Relaxed point defects in KNa2Cu2AgP2 (C2/m)

Each is one defect in a periodic cell, named by the atoms that it adds and removes. Nearby atoms may have rearranged, and its site needn't be the most stable one. Unless it was free, the lattice is the bulk crystal's, which may come from another functional.

One Cu vacancy (Ag8Cu15K8Na16P16, net moment 0.7 μB), relaxed in r2SCAN:
63
Lattice="0 10.624 0 9.4892 -15.936 0.0076 15.334 -15.936 -13.045" pbc="T T T"
Ag 20.094 -21.244 -13.039
Cu 22.488 -19.92 -13.031
Ag 15.387 -13.278 -13.013
Cu 17.691 -11.881 -12.966
P 21.806 -26.556 -11.355
P 17.111 -18.576 -11.352
P 21.878 -21.242 -11.336
Na 20.209 -18.581 -11.253
Na 15.551 -15.881 -11.296
P 17.109 -13.199 -11.317
Na 20.163 -23.891 -11.245
Na 15.45 -10.615 -11.223
K 18.615 -21.232 -9.771
K 18.61 -15.911 -9.808
K 13.88 -13.277 -9.795
K 13.864 -7.948 -9.802
Na 17.018 -18.584 -8.326
Na 17.015 -13.264 -8.343
Na 12.269 -10.623 -8.338
Na 12.278 -5.307 -8.323
P 15.375 -15.933 -8.222
P 15.36 -10.623 -8.218
P 10.631 -7.968 -8.219
P 10.623 -2.652 -8.225
Ag 17.15 -21.247 -6.515
Cu 14.784 -19.92 -6.517
Cu 14.791 -17.266 -6.521
Cu 14.784 -14.608 -6.517
Ag 12.409 -13.284 -6.518
Cu 10.039 -11.952 -6.521
Cu 14.777 -11.95 -6.512
Cu 10.043 -9.298 -6.519
Ag 12.417 -7.969 -6.518
Cu 10.039 -6.64 -6.521
Cu 10.035 -3.982 -6.522
Ag 7.67 0.004 -6.523
P 14.208 -18.594 -4.815
P 14.193 -13.283 -4.811
P 9.455 -10.628 -4.816
P 9.448 -5.312 -4.822
Na 12.553 -15.952 -4.691
Na 12.55 -10.632 -4.707
Na 7.8 -7.973 -4.718
Na 7.81 -2.657 -4.703
K 10.953 -7.984 -3.262
K 10.958 -13.305 -3.226
K 6.214 -5.332 -3.239
K 6.199 -0.003 -3.246
Na 9.359 -10.635 -1.781
Na 9.405 -5.325 -1.789
Na 4.629 -2.665 -1.818
P 7.689 -7.974 -1.698
P 7.761 -2.66 -1.679
P 2.97 -0.081 -1.724
Na 4.527 2.601 -1.745
P 2.967 5.296 -1.689
Cu 2.388 -1.399 -0.075
Cu 7.117 -11.952 0.006
Cu 7.08 -9.296 -0.002
Ag 9.474 -7.972 0.005
Cu 7.117 -6.64 0.006
Cu 2.372 -3.984 0.002
Ag 4.692 -0.002 -0.028
